Relaxed structures: P4/mbm Ta3B2(111) on Pm-3m BaSnO3(110)

2 cells of Ta3B2(111) on 4 of BaSnO3(110), with [10-1] along [1-11]; the film is strained by +3.8% and −2.8% in the plane and −0.2% along its normal. The learned potential PET-MAD placed the film on the substrate, for up to three pairs of terminations. DFT then relaxed up to 6 Å on each side of the interface, with the rest of the substrate held and the rest of the film rigid, and the same atoms of each slab alone.

The interface (40 B, 28 Ba, 84 O, 28 Sn and 60 Ta atoms), relaxed in r2SCAN+rVV10:
240
Lattice="4.1233 5.8312 0 -12.3698 5.8312 0 0 0 48" pbc="T T F"
O -6.184 4.471 7.089
O -2.061 4.471 7.089
O 2.063 4.471 7.089
O -6.184 10.302 7.089
Ba -8.245 5.684 8.097
Ba -4.122 5.684 8.097
Ba 0.001 5.684 8.097
Ba -8.245 11.515 8.097
O -4.122 2.621 8.241
O 0.001 2.621 8.241
O -8.245 8.452 8.241
O -4.122 8.452 8.241
Sn -6.183 2.974 8.338
Sn -2.06 2.974 8.338
Sn 2.063 2.974 8.338
Sn -6.183 8.805 8.338
O -2.061 1.304 9.537
O -10.308 7.136 9.537
O -6.185 7.136 9.537
O -2.061 7.136 9.537
O -6.188 4.23 9.909
O -2.065 4.23 9.909
O 2.058 4.23 9.909
O -6.188 10.061 9.909
O -0.001 0.017 11.168
Ba -4.126 2.889 11.219
Ba -0.003 2.889 11.219
Sn -10.309 5.826 11.172
O -8.247 5.848 11.168
Sn -6.185 5.826 11.172
O -4.124 5.848 11.168
Sn -2.062 5.826 11.172
O -0.001 5.848 11.168
Sn 2.061 5.826 11.172
Ba -8.249 8.72 11.219
Ba -4.126 8.72 11.219
O -2.062 1.458 12.641
O -6.185 4.373 12.641
O -2.062 4.373 12.641
O 2.062 4.373 12.641
O -10.308 7.289 12.641
O -6.185 7.289 12.641
O -2.062 7.289 12.641
O -6.185 10.205 12.641
Ba 0 0 14.099
Sn -6.185 2.916 14.099
O -4.123 2.916 14.099
Sn -2.062 2.916 14.099
O 0 2.916 14.099
Sn 2.062 2.916 14.099
Ba -8.246 5.831 14.099
Ba -4.123 5.831 14.099
Ba 0 5.831 14.099
O -8.246 8.747 14.099
Sn -6.185 8.747 14.099
O -4.123 8.747 14.099
O -2.062 1.458 15.557
O -6.185 4.373 15.557
O -2.062 4.373 15.557
O 2.062 4.373 15.557
O -10.308 7.289 15.557
O -6.185 7.289 15.557
O -2.062 7.289 15.557
O -6.185 10.205 15.557
O 0 0 17.014
Ba -4.123 2.916 17.014
Ba 0 2.916 17.014
Sn -10.308 5.831 17.014
O -8.246 5.831 17.014
Sn -6.185 5.831 17.014
O -4.123 5.831 17.014
Sn -2.062 5.831 17.014
O 0 5.831 17.014
Sn 2.062 5.831 17.014
Ba -8.246 8.747 17.014
Ba -4.123 8.747 17.014
O -2.062 1.458 18.472
O -6.185 4.373 18.472
O -2.062 4.373 18.472
O 2.062 4.373 18.472
O -10.308 7.289 18.472
O -6.185 7.289 18.472
O -2.062 7.289 18.472
O -6.185 10.205 18.472
Ba 0 0 19.93
Sn -6.185 2.916 19.93
O -4.123 2.916 19.93
Sn -2.062 2.916 19.93
O 0 2.916 19.93
Sn 2.062 2.916 19.93
Ba -8.246 5.831 19.93
Ba -4.123 5.831 19.93
Ba 0 5.831 19.93
O -8.246 8.747 19.93
Sn -6.185 8.747 19.93
O -4.123 8.747 19.93
O -2.062 1.458 21.388
O -6.185 4.373 21.388
O -2.062 4.373 21.388
O 2.062 4.373 21.388
O -10.308 7.289 21.388
O -6.185 7.289 21.388
O -2.062 7.289 21.388
O -6.185 10.205 21.388
Ba 0.033 2.926 22.739
Ba -4.111 2.931 22.8
Sn -10.304 5.815 22.819
O -8.237 5.823 22.849
Sn 2.039 5.83 22.827
O -0.001 5.855 22.79
Ba -8.236 8.71 22.799
O -8.268 11.624 22.795
Sn -6.172 5.836 22.865
O -4.095 5.826 22.919
Sn -2.033 5.848 22.873
Ba -4.132 8.726 22.884
O -2.122 1.477 24.317
O 1.896 4.42 24.344
O -10.439 7.239 24.3
O -6.207 7.263 24.343
O -6.123 10.202 24.301
O -6.148 4.395 24.41
O -1.995 4.43 24.412
O -1.874 7.291 24.398
O -8.302 8.665 25.471
Ba -8.247 11.49 25.484
Ba -8.252 5.856 25.659
O -4.109 8.451 25.699
Sn -1.573 2.909 25.793
Ba -4.09 5.757 25.794
Ba 0.111 6.062 25.766
Sn -10.31 8.697 25.843
Sn -6.254 8.762 25.845
Sn -2.151 8.771 25.924
O -3.444 3.106 26.675
O -6.003 6.665 27.287
O 2.43 6.018 27.438
O -10.856 5.955 27.457
O 0.112 4.425 27.715
O -3.24 7.097 28.226
Ta -4.933 8.256 28.317
B -1.906 1.195 28.45
B -8.013 4.345 28.408
Ta -3.489 3.116 28.671
Ta 1.741 4.603 28.883
Ta -9.572 5.964 28.934
Ta 0.092 0.211 29.004
Ta -6.259 2.963 29.027
Ta -0.704 3.168 28.991
Ta -6.697 6.031 29
B 1.32 2.152 29.714
B -4.861 4.784 29.721
Ta -2.663 5.812 29.822
Ta -8.697 8.597 29.917
B -0.678 7.185 30.181
B -6.349 8.285 30.19
B -0.3 5.365 30.33
B -6.833 10.191 30.264
Ta 1.614 6.853 30.668
Ta -4.494 9.792 30.715
B -0.13 1.722 30.869
B -6.289 4.557 30.871
Ta -5.021 6.606 31.498
Ta -4.294 3.493 31.56
Ta -1.596 3.624 31.553
Ta 1.137 3.731 31.551
Ta 3.582 5.087 31.552
Ta -10.469 6.476 31.572
Ta -7.735 6.559 31.563
Ta -2.584 7.985 31.601
B -3.024 5.531 32.281
B -9.193 8.475 32.294
Ta -0.688 6.209 32.498
Ta -6.836 9.141 32.467
B -2.937 1.915 32.876
B -9.114 4.85 32.884
B 1.654 5.855 32.868
B -4.527 8.761 32.877
Ta -0.607 1.57 33.261
Ta -6.782 4.487 33.27
B -4.447 5.159 33.418
B -10.628 8.085 33.435
Ta -4.86 2.698 34.172
Ta -2.433 4.067 34.176
Ta 0.296 4.16 34.173
Ta -11.045 5.614 34.172
Ta -8.618 6.982 34.176
Ta -5.889 7.075 34.173
Ta -3.164 7.167 34.171
Ta -9.349 10.083 34.171
B -1.15 6.071 34.915
B -7.335 8.987 34.915
Ta 1.187 6.743 35.1
Ta -4.998 9.659 35.1
B -0.603 0.561 35.481
B -1.068 2.454 35.481
B -6.788 3.477 35.481
B -7.253 5.37 35.481
Ta 1.273 2.101 35.855
Ta -4.912 5.016 35.855
B -2.577 5.696 36.017
B -8.762 8.612 36.017
Ta -2.991 3.215 36.809
Ta -0.568 4.595 36.787
Ta 2.156 4.699 36.812
Ta -9.176 6.13 36.809
Ta -6.753 7.511 36.787
Ta -4.029 7.614 36.812
Ta -1.299 7.695 36.789
Ta -7.484 10.611 36.789
B 0.725 6.605 37.557
B -5.46 9.521 37.557
Ta -1.055 1.442 37.685
Ta -7.239 4.358 37.685
B 0.796 2.997 38.09
B -4.908 3.991 38.088
B -5.389 5.912 38.09
B -11.093 6.906 38.088
Ta -3.016 5.553 38.358
Ta -9.201 8.469 38.358
B -0.713 6.236 38.67
B -6.898 9.152 38.67
Ta -3.561 2.416 39.456
Ta -1.146 3.724 39.476
Ta 1.292 5.096 39.45
Ta -9.746 5.332 39.456
Ta -7.331 6.639 39.476
Ta -4.892 8.011 39.45
Ta -2.186 8.145 39.495
Ta -8.37 11.061 39.495
B -1.441 1.338 40.015
B -7.626 4.254 40.015
Ta 0.888 1.989 40.209
Ta -5.297 4.904 40.209
B -3.008 4.676 40.532
B -3.443 6.349 40.532
B -9.193 7.592 40.532
B -9.628 9.264 40.532
Ta -1.218 6.045 40.896
Ta -7.403 8.96 40.896

The strained slab of P4/mbm Ta3B2(111) alone (40 B and 60 Ta atoms), relaxed in r2SCAN+rVV10:
100
Lattice="4.1233 5.8312 0 -12.3698 5.8312 0 0 0 25.6" pbc="T T F"
B -1.825 1.199 6.542
B -8.01 4.115 6.542
Ta -3.338 3.037 7.05
Ta 1.779 4.667 7.041
Ta -9.523 5.952 7.05
Ta -4.406 7.582 7.041
Ta 0.06 0.149 7.205
Ta -6.125 3.064 7.205
Ta -0.659 3.088 7.21
Ta -6.844 6.003 7.21
B 1.39 2.073 7.765
B -4.795 4.989 7.765
Ta -2.482 5.671 8.085
Ta -8.667 8.587 8.085
B -0.146 5.327 8.362
B -0.609 7.221 8.371
B -6.331 8.242 8.362
B -6.794 10.137 8.371
Ta 1.697 6.86 8.829
Ta -4.488 9.775 8.829
B -0.077 1.699 9.01
B -6.262 4.615 9.01
Ta -4.243 3.528 9.702
Ta -1.526 3.63 9.708
Ta 1.21 3.707 9.691
Ta -10.428 6.444 9.702
Ta -7.711 6.546 9.708
Ta -4.975 6.623 9.691
Ta -2.553 7.983 9.705
Ta -8.738 10.899 9.705
B -2.97 5.539 10.449
B -9.155 8.455 10.449
Ta -0.616 6.218 10.642
Ta -6.801 9.134 10.642
B -2.892 1.925 11.029
B -9.076 4.84 11.029
B 1.7 5.847 11.027
B -4.485 8.763 11.027
Ta -0.56 1.562 11.413
Ta -6.745 4.477 11.413
B -4.399 5.154 11.584
B -10.584 8.069 11.584
Ta -4.816 2.693 12.321
Ta -2.389 4.061 12.325
Ta 0.341 4.154 12.322
Ta -11.001 5.608 12.321
Ta -8.573 6.977 12.325
Ta -5.844 7.069 12.322
Ta -3.12 7.161 12.32
Ta -9.305 10.077 12.32
B -1.106 6.066 13.064
B -7.291 8.981 13.064
Ta 1.232 6.738 13.249
Ta -4.953 9.653 13.249
B -0.558 0.556 13.63
B -1.024 2.449 13.63
B -6.743 3.471 13.63
B -7.208 5.364 13.63
Ta 1.318 2.095 14.004
Ta -4.867 5.011 14.004
B -2.532 5.69 14.166
B -8.717 8.606 14.166
Ta -0.524 4.59 14.936
Ta -6.709 7.505 14.936
Ta -1.255 7.689 14.938
Ta -7.439 10.605 14.938
Ta -2.946 3.209 14.958
Ta 2.2 4.693 14.961
Ta -9.131 6.124 14.958
Ta -3.985 7.608 14.961
B 0.769 6.6 15.706
B -5.416 9.515 15.706
Ta -1.01 1.437 15.834
Ta -7.195 4.352 15.834
B 0.84 2.991 16.239
B -4.864 3.985 16.237
B -5.345 5.907 16.239
B -11.049 6.901 16.237
Ta -2.971 5.547 16.507
Ta -9.156 8.463 16.507
B -0.668 6.23 16.819
B -6.853 9.146 16.819
Ta -3.516 2.41 17.605
Ta -1.101 3.718 17.625
Ta 1.337 5.09 17.599
Ta -9.701 5.326 17.605
Ta -7.286 6.634 17.625
Ta -4.848 8.005 17.599
Ta -2.141 8.14 17.643
Ta -8.326 11.055 17.643
B -1.396 1.333 18.164
B -7.581 4.248 18.164
Ta 0.933 1.983 18.358
Ta -5.252 4.899 18.358
B -2.963 4.67 18.681
B -3.398 6.343 18.681
B -9.148 7.586 18.681
B -9.583 9.259 18.681
Ta -1.173 6.039 19.045
Ta -7.358 8.954 19.045

The interface (40 B, 28 Ba, 84 O, 28 Sn and 60 Ta atoms), relaxed in r2SCAN+rVV10:
240
Lattice="4.1233 5.8312 0 -12.3698 5.8312 0 0 0 48" pbc="T T F"
O -6.184 4.471 7.181
O -2.061 4.471 7.181
O 2.063 4.471 7.181
O -6.184 10.302 7.181
Ba -8.245 5.684 8.189
Ba -4.122 5.684 8.189
Ba 0.001 5.684 8.189
Ba -8.245 11.515 8.189
O -4.122 2.621 8.333
O 0.001 2.621 8.333
O -8.245 8.452 8.333
O -4.122 8.452 8.333
Sn -6.183 2.974 8.43
Sn -2.06 2.974 8.43
Sn 2.063 2.974 8.43
Sn -6.183 8.805 8.43
O -2.061 1.304 9.629
O -10.308 7.136 9.629
O -6.185 7.136 9.629
O -2.061 7.136 9.629
O -6.188 4.23 10.001
O -2.065 4.23 10.001
O 2.058 4.23 10.001
O -6.188 10.061 10.001
O -0.001 0.017 11.26
Ba -4.126 2.889 11.311
Ba -0.003 2.889 11.311
Sn -10.309 5.826 11.264
O -8.247 5.848 11.26
Sn -6.185 5.826 11.264
O -4.124 5.848 11.26
Sn -2.062 5.826 11.264
O -0.001 5.848 11.26
Sn 2.061 5.826 11.264
Ba -8.249 8.72 11.311
Ba -4.126 8.72 11.311
O -2.062 1.458 12.733
O -6.185 4.373 12.733
O -2.062 4.373 12.733
O 2.062 4.373 12.733
O -10.308 7.289 12.733
O -6.185 7.289 12.733
O -2.062 7.289 12.733
O -6.185 10.205 12.733
Ba 0 0 14.191
Sn -6.185 2.916 14.191
O -4.123 2.916 14.191
Sn -2.062 2.916 14.191
O 0 2.916 14.191
Sn 2.062 2.916 14.191
Ba -8.246 5.831 14.191
Ba -4.123 5.831 14.191
Ba 0 5.831 14.191
O -8.246 8.747 14.191
Sn -6.185 8.747 14.191
O -4.123 8.747 14.191
O -2.062 1.458 15.649
O -6.185 4.373 15.649
O -2.062 4.373 15.649
O 2.062 4.373 15.649
O -10.308 7.289 15.649
O -6.185 7.289 15.649
O -2.062 7.289 15.649
O -6.185 10.205 15.649
O 0 0 17.107
Ba -4.123 2.916 17.107
Ba 0 2.916 17.107
Sn -10.308 5.831 17.107
O -8.246 5.831 17.107
Sn -6.185 5.831 17.107
O -4.123 5.831 17.107
Sn -2.062 5.831 17.107
O 0 5.831 17.107
Sn 2.062 5.831 17.107
Ba -8.246 8.747 17.107
Ba -4.123 8.747 17.107
O -2.062 1.458 18.564
O -6.185 4.373 18.564
O -2.062 4.373 18.564
O 2.062 4.373 18.564
O -10.308 7.289 18.564
O -6.185 7.289 18.564
O -2.062 7.289 18.564
O -6.185 10.205 18.564
Ba 0 0 20.022
Sn -6.185 2.916 20.022
O -4.123 2.916 20.022
Sn -2.062 2.916 20.022
O 0 2.916 20.022
Sn 2.062 2.916 20.022
Ba -8.246 5.831 20.022
Ba -4.123 5.831 20.022
Ba 0 5.831 20.022
O -8.246 8.747 20.022
Sn -6.185 8.747 20.022
O -4.123 8.747 20.022
O -2.062 1.458 21.48
O -6.185 4.373 21.48
O -2.062 4.373 21.48
O 2.062 4.373 21.48
O -10.308 7.289 21.48
O -6.185 7.289 21.48
O -2.062 7.289 21.48
O -6.185 10.205 21.48
O 0.012 5.843 22.841
Ba -0.042 2.905 22.87
Sn -10.323 5.821 22.913
Sn -2.058 5.821 22.91
Sn 2.049 5.84 22.922
O -8.242 5.88 22.918
Ba -8.27 8.75 22.874
O -8.275 11.589 22.945
Sn -6.167 5.846 22.97
O -4.122 5.792 22.959
Ba -4.024 8.781 22.987
Ba -4.209 2.943 23.056
O -2.05 7.233 24.343
O -10.454 7.254 24.347
O 1.9 4.402 24.433
O -6.061 7.398 24.418
O -2.01 1.421 24.493
O -1.875 4.33 24.472
O -6.139 10.279 24.465
O -6.259 4.522 24.558
Ba -0.069 5.861 25.545
O -8.398 8.856 25.593
O -4.112 3.32 25.712
Ba -8.239 5.974 25.661
Ba -3.918 6.128 25.73
Ba 4.057 5.794 25.761
Sn 1.953 2.884 25.885
Sn -6.36 8.806 25.917
Sn -2.173 2.963 26.121
O -3.888 9.34 26.616
Sn -5.962 3.659 26.703
O -6.021 5.792 27.285
O 1.692 4.662 27.696
O -0.323 6.962 27.74
O -9.58 5.779 27.869
Ta -4.967 9.415 28.446
O -0.527 0.328 28.476
Ta 1.527 6.57 28.6
B -1.028 6.02 28.662
B -7.241 8.799 28.779
Ta -5.837 6.763 28.972
Ta -4.729 2.629 29.212
Ta -2.285 4.017 29.296
Ta 0.429 4.042 29.278
Ta -11.02 5.417 29.318
Ta -8.591 6.892 29.332
Ta -9.251 9.92 29.327
Ta -3.071 7.026 29.423
B -4.345 5.027 30.055
B -10.514 7.985 30.058
Ta -0.465 1.478 30.317
Ta -6.689 4.345 30.308
B -2.815 1.895 30.586
B -9.049 4.69 30.571
B -4.451 8.585 30.588
B 1.769 5.657 30.682
Ta -0.515 6.134 31.043
Ta -6.732 8.965 31.065
B -2.89 5.431 31.177
B -9.083 8.336 31.198
Ta -4.169 3.435 31.913
Ta -1.45 3.532 31.909
Ta 1.272 3.587 31.935
Ta -10.363 6.328 31.915
Ta -7.644 6.396 31.9
Ta -4.911 6.489 31.916
Ta -2.487 7.882 31.912
Ta -8.655 10.788 31.913
B -0.002 1.602 32.684
B -6.196 4.499 32.672
Ta 1.778 6.75 32.845
Ta -4.413 9.658 32.845
B -0.088 5.213 33.238
B -0.55 7.106 33.243
B -6.743 10.005 33.24
B -6.273 8.1 33.252
Ta -2.418 5.57 33.621
Ta -8.595 8.467 33.623
B -4.757 4.892 33.796
B -10.941 7.802 33.809
Ta -6.042 2.876 34.535
Ta -3.317 2.968 34.537
Ta -0.588 3.061 34.54
Ta 1.839 4.429 34.536
Ta -12.226 5.792 34.535
Ta -9.502 5.883 34.537
Ta -6.773 5.976 34.54
Ta -4.346 7.345 34.536
B -1.871 1.056 35.279
B -8.056 3.972 35.279
Ta -0.085 6.215 35.463
Ta -6.27 9.131 35.463
B -1.953 4.673 35.845
B -2.418 6.566 35.845
B -8.138 7.589 35.845
B -8.603 9.482 35.845
Ta -4.289 5.028 36.223
Ta -10.474 7.943 36.223
B -0.447 1.432 36.379
B -6.632 4.348 36.379
Ta -2.457 2.53 37.164
Ta -0.03 3.905 37.169
Ta 2.4 5.262 37.163
Ta -8.642 5.445 37.164
Ta -6.215 6.821 37.169
Ta -3.785 8.177 37.163
Ta -1.058 8.264 37.175
Ta -7.243 11.18 37.175
B 0.369 6.352 37.906
B -5.816 9.268 37.906
Ta -1.961 5.686 38.042
Ta -8.146 8.601 38.042
B 1.904 3.146 38.451
B -3.795 4.132 38.463
B -4.281 6.062 38.451
B -9.98 7.048 38.463
Ta -0.018 1.571 38.714
Ta -6.203 4.486 38.714
B 1.759 6.706 39.015
B -4.426 9.621 39.015
Ta -4.349 2.053 39.789
Ta 0.517 4.665 39.778
Ta -10.534 4.969 39.789
Ta -5.668 7.58 39.778
Ta -1.84 3.323 39.89
Ta 3.286 4.911 39.918
Ta -8.025 6.239 39.89
Ta -2.899 7.826 39.918
B -1.547 5.833 40.353
B -7.732 8.748 40.353
Ta -3.813 5.171 40.548
Ta -9.998 8.087 40.548
B 0.57 0.884 40.833
B 0.176 2.543 40.818
B -5.615 3.799 40.833
B -6.009 5.459 40.818

The strained slab of P4/mbm Ta3B2(111) alone (40 B and 60 Ta atoms), relaxed in r2SCAN+rVV10:
100
Lattice="4.1233 5.8312 0 -12.3698 5.8312 0 0 0 25.6" pbc="T T F"
Ta 1.18 6.607 6.673
Ta -5.005 9.523 6.673
B -1.037 5.985 6.793
B -7.221 8.901 6.793
Ta -4.811 2.595 7.343
Ta 0.354 4.044 7.347
Ta -10.996 5.511 7.343
Ta -5.831 6.96 7.347
Ta -2.347 4.031 7.471
Ta -8.531 6.946 7.471
Ta -3.074 7.022 7.481
Ta -9.259 9.938 7.481
B -4.369 5.065 8.12
B -10.553 7.981 8.12
Ta -0.534 1.478 8.383
Ta -6.718 4.393 8.383
B -2.892 1.858 8.701
B -9.077 4.773 8.701
B 1.725 5.721 8.709
B -4.46 8.636 8.709
Ta -0.593 6.114 9.166
Ta -6.778 9.029 9.166
B -2.934 5.446 9.296
B -9.119 8.362 9.296
Ta -4.223 3.453 10.01
Ta -1.495 3.524 10.014
Ta 1.231 3.614 10.018
Ta -10.408 6.369 10.01
Ta -7.679 6.44 10.014
Ta -4.954 6.53 10.018
Ta -2.525 7.906 10.015
Ta -8.71 10.821 10.015
B -0.048 1.612 10.768
B -6.233 4.528 10.768
Ta 1.728 6.763 10.946
Ta -4.457 9.679 10.946
B -0.13 5.221 11.347
B -0.597 7.129 11.348
B -6.315 8.136 11.347
B -6.782 10.045 11.348
Ta -2.462 5.586 11.723
Ta -8.646 8.502 11.723
B 1.381 1.992 11.9
B -4.804 4.908 11.9
Ta -6.088 2.899 12.635
Ta -3.363 2.991 12.637
Ta -0.634 3.084 12.64
Ta 1.793 4.452 12.636
Ta -12.273 5.815 12.635
Ta -9.548 5.907 12.637
Ta -6.819 6 12.64
Ta -4.392 7.368 12.636
B -1.917 1.079 13.379
B -8.102 3.995 13.379
Ta -0.131 6.239 13.564
Ta -6.316 9.154 13.564
B -1.999 4.696 13.945
B -2.464 6.589 13.945
B -8.184 7.612 13.945
B -8.649 9.505 13.945
Ta -4.335 5.051 14.323
Ta -10.52 7.967 14.323
B -0.494 1.456 14.479
B -6.678 4.371 14.479
Ta -2.503 2.553 15.264
Ta -0.077 3.929 15.269
Ta 2.354 5.285 15.264
Ta -8.688 5.468 15.264
Ta -6.261 6.844 15.269
Ta -3.831 8.201 15.264
Ta -1.104 8.288 15.276
Ta -7.289 11.204 15.276
B 0.322 6.375 16.006
B -5.862 9.291 16.006
Ta -2.008 5.709 16.142
Ta -8.193 8.625 16.142
B 1.857 3.169 16.551
B -3.841 4.156 16.563
B -4.327 6.085 16.551
B -10.026 7.071 16.563
Ta -0.065 1.594 16.814
Ta -6.249 4.51 16.814
B 1.713 6.729 17.115
B -4.472 9.645 17.115
Ta -4.395 2.076 17.889
Ta 0.471 4.688 17.879
Ta -10.58 4.992 17.889
Ta -5.714 7.604 17.879
Ta -1.886 3.347 17.99
Ta 3.24 4.934 18.018
Ta -8.071 6.262 17.99
Ta -2.945 7.85 18.018
B -1.593 5.856 18.454
B -7.778 8.772 18.454
Ta -3.859 5.195 18.648
Ta -10.044 8.11 18.648
B 0.523 0.907 18.933
B 0.13 2.566 18.918
B -5.662 3.823 18.933
B -6.055 5.482 18.918

The interface (40 B, 28 Ba, 84 O, 28 Sn and 60 Ta atoms), relaxed in r2SCAN+rVV10:
240
Lattice="4.1233 5.8312 0 -12.3698 5.8312 0 0 0 48" pbc="T T F"
O -6.184 4.471 7.341
O -2.061 4.471 7.341
O 2.063 4.471 7.341
O -6.184 10.302 7.341
Ba -8.245 5.684 8.35
Ba -4.122 5.684 8.35
Ba 0.001 5.684 8.35
Ba -8.245 11.515 8.35
O -4.122 2.621 8.493
O 0.001 2.621 8.493
O -8.245 8.452 8.493
O -4.122 8.452 8.493
Sn -6.183 2.974 8.591
Sn -2.06 2.974 8.591
Sn 2.063 2.974 8.591
Sn -6.183 8.805 8.591
O -2.061 1.304 9.789
O -10.308 7.136 9.789
O -6.185 7.136 9.789
O -2.061 7.136 9.789
O -6.188 4.23 10.162
O -2.065 4.23 10.162
O 2.058 4.23 10.162
O -6.188 10.061 10.162
O -0.001 0.017 11.421
Sn -10.309 5.826 11.425
O -8.247 5.848 11.421
Sn -6.185 5.826 11.425
O -4.124 5.848 11.421
Sn -2.062 5.826 11.425
O -0.001 5.848 11.421
Sn 2.061 5.826 11.425
Ba -4.126 2.889 11.471
Ba -0.003 2.889 11.471
Ba -8.249 8.72 11.471
Ba -4.126 8.72 11.471
O -2.062 1.458 12.894
O -6.185 4.373 12.894
O -2.062 4.373 12.894
O 2.062 4.373 12.894
O -10.308 7.289 12.894
O -6.185 7.289 12.894
O -2.062 7.289 12.894
O -6.185 10.205 12.894
Ba 0 0 14.351
Sn -6.185 2.916 14.351
O -4.123 2.916 14.351
Sn -2.062 2.916 14.351
O 0 2.916 14.351
Sn 2.062 2.916 14.351
Ba -8.246 5.831 14.351
Ba -4.123 5.831 14.351
Ba 0 5.831 14.351
O -8.246 8.747 14.351
Sn -6.185 8.747 14.351
O -4.123 8.747 14.351
O -2.062 1.458 15.809
O -6.185 4.373 15.809
O -2.062 4.373 15.809
O 2.062 4.373 15.809
O -10.308 7.289 15.809
O -6.185 7.289 15.809
O -2.062 7.289 15.809
O -6.185 10.205 15.809
O 0 0 17.267
Ba -4.123 2.916 17.267
Ba 0 2.916 17.267
Sn -10.308 5.831 17.267
O -8.246 5.831 17.267
Sn -6.185 5.831 17.267
O -4.123 5.831 17.267
Sn -2.062 5.831 17.267
O 0 5.831 17.267
Sn 2.062 5.831 17.267
Ba -8.246 8.747 17.267
Ba -4.123 8.747 17.267
O -2.062 1.458 18.725
O -6.185 4.373 18.725
O -2.062 4.373 18.725
O 2.062 4.373 18.725
O -10.308 7.289 18.725
O -6.185 7.289 18.725
O -2.062 7.289 18.725
O -6.185 10.205 18.725
Ba 0 0 20.183
Sn -6.185 2.916 20.183
O -4.123 2.916 20.183
Sn -2.062 2.916 20.183
O 0 2.916 20.183
Sn 2.062 2.916 20.183
Ba -8.246 5.831 20.183
Ba -4.123 5.831 20.183
Ba 0 5.831 20.183
O -8.246 8.747 20.183
Sn -6.185 8.747 20.183
O -4.123 8.747 20.183
O -2.062 1.458 21.64
O -6.185 4.373 21.64
O -2.062 4.373 21.64
O 2.062 4.373 21.64
O -10.308 7.289 21.64
O -6.185 7.289 21.64
O -2.062 7.289 21.64
O -6.185 10.205 21.64
O -4.134 5.845 23.048
O 0.021 0.07 23.078
Ba -4.157 2.909 23.119
Ba -0.033 2.946 23.059
Sn -10.289 5.836 23.104
O -8.25 5.823 23.086
Sn -6.191 5.829 23.094
Sn -2.063 5.819 23.072
O 0.001 5.807 23.091
Sn 2.06 5.836 23.082
Ba -8.216 8.774 23.097
Ba -4.106 8.757 23.106
O -2.09 7.248 24.523
O -2.106 1.401 24.59
O -6.175 4.423 24.597
O -2.068 4.406 24.602
O 2.161 4.42 24.582
O -6.25 7.308 24.624
O -10.098 7.283 24.661
O -6.313 10.287 24.66
O 0.024 3.015 25.676
O -4.117 9.047 25.745
Ba 0.016 0.157 25.817
O -4.2 2.979 25.787
Ba -4.092 5.701 25.76
Ba -8.122 5.816 25.931
Ba -0.029 5.846 25.903
Sn 2.003 2.952 26.036
Sn -2.1 2.867 26.123
Sn -2.109 8.584 26.139
Sn -6.111 8.758 26.188
O -8.404 9.272 26.499
O -5.809 5.004 27.635
O 2.257 5.348 27.685
O -2.09 5.108 28.075
O -9.217 5.105 28.228
B 1.438 4.355 28.349
B -10.526 8.421 28.332
B -5.313 6.053 28.416
B -4.657 7.548 28.373
Ta -8.608 9.823 28.657
Ta -2.464 7.072 28.758
B -6.392 10.606 28.799
B -0.177 7.7 28.98
Ta -5.635 3.869 29.366
Ta 0.546 0.902 29.498
Ta -2.902 3.711 29.49
Ta -0.503 5.193 29.502
Ta 1.888 6.549 29.503
Ta -6.612 8.075 29.455
Ta -9.121 6.815 29.556
Ta -4.252 9.508 29.591
B -0.973 2.732 30.296
B -7.116 5.72 30.363
Ta 1.405 3.441 30.504
Ta -4.77 6.374 30.593
B 3.289 4.989 30.794
B -8.595 8.911 30.837
B -2.44 6.021 30.874
B -2.875 7.971 30.892
Ta -6.763 10.445 31.24
Ta -0.594 7.534 31.293
B -2.374 2.372 31.425
B -8.565 5.318 31.395
Ta -0.354 1.286 32.148
Ta -3.811 4.287 32.131
Ta -1.092 4.37 32.149
Ta 1.343 5.753 32.142
Ta -9.996 7.211 32.147
Ta -6.529 4.238 32.162
Ta -7.274 7.313 32.165
Ta -4.833 8.689 32.177
B 0.925 3.299 32.905
B -5.251 6.221 32.938
Ta -2.912 6.883 33.093
Ta -9.103 9.809 33.065
B -5.173 2.61 33.483
B -11.364 5.518 33.463
B -0.579 6.523 33.477
B -6.771 9.452 33.475
Ta -2.844 2.246 33.847
Ta -9.029 5.162 33.847
B -0.506 2.917 34.034
B -6.691 5.832 34.034
Ta -0.923 0.454 34.774
Ta -7.107 3.37 34.774
Ta -4.68 4.738 34.778
Ta -1.951 4.831 34.774
Ta 0.773 4.923 34.772
Ta -10.865 7.654 34.778
Ta -8.136 7.747 34.774
Ta -5.412 7.839 34.772
B -3.398 6.743 35.517
B -9.583 9.659 35.517
Ta -1.058 7.416 35.692
Ta -7.243 10.332 35.692
B -3.309 3.134 36.071
B -9.494 6.049 36.071
B 1.285 7.061 36.071
B -4.9 9.977 36.071
Ta -0.976 2.774 36.456
Ta -7.161 5.69 36.456
B 1.358 3.448 36.648
B -4.827 6.364 36.648
Ta -5.232 3.903 37.402
Ta -2.81 5.276 37.404
Ta -0.081 5.364 37.407
Ta 2.643 5.452 37.393
Ta -11.417 6.818 37.402
Ta -8.995 8.191 37.404
Ta -6.266 8.28 37.407
Ta -3.542 8.367 37.393
B -1.519 7.274 38.111
B -7.704 10.19 38.111
Ta -3.299 2.12 38.258
Ta -9.484 5.036 38.258
B -0.974 1.73 38.691
B -1.473 3.693 38.712
B -7.159 4.646 38.691
B -7.658 6.609 38.712
Ta 0.888 3.306 39.031
Ta -5.297 6.222 39.031
B -2.946 6.906 39.284
B -9.131 9.822 39.284
Ta -5.764 3.03 39.927
Ta -0.923 5.849 39.949
Ta -11.949 5.946 39.927
Ta -7.108 8.765 39.949
Ta -3.368 4.432 40.12
Ta 1.799 5.892 40.098
Ta -9.553 7.347 40.12
Ta -4.386 8.808 40.098
B -3.69 2.009 40.618
B -9.875 4.924 40.618
Ta -1.455 2.616 40.745
Ta -7.64 5.532 40.745
